Relaxed surfaces of BiInS2 (P63/mmc)

Miller indices refer to the conventional cell with roughly a = 4.1 Å, c = 14.8 Å. A slab's termination, or an adsorbate's site, needn't be the most stable one. Unless it was free, the lattice is the bulk crystal's, which may come from another functional.

A (0001) slab (4 Bi, 4 In and 8 S atoms), relaxed in r2SCAN+rVV10:
16
Lattice="4.0467 0 0 0 7.0092 0 0 0 29.0115" pbc="T T F"
In 2.023 1.123 7.482
S 0 2.255 9.185
S 2.023 5.938 9.272
Bi 0 7.003 10.81
Bi 2.023 3.508 10.859
S 0 4.611 12.411
S 2.023 1.274 12.481
In 0 2.325 14.374
In 2.023 5.83 14.637
S 0 4.778 16.531
S 2.023 1.106 16.601
Bi 0 0.004 18.153
Bi 2.023 3.498 18.201
S 0 2.434 19.739
S 2.023 5.759 19.827
In 0 4.627 21.53

A (0001) slab (2 Bi, 2 In and 4 S atoms), relaxed in r2SCAN+rVV10 with the first 3 atoms held:
8
Lattice="4.0467 0 0 -2.0234 3.5046 0 0 0 26.9892" pbc="T T F"
In 2.023 1.168 12.483
S 0 2.336 14.506
Bi 0 0 16.121
S 2.023 1.168 7.573
Bi 0 0 8.972
S 0 2.336 10.855
S 2.023 1.168 17.963
In 0 2.336 19.629
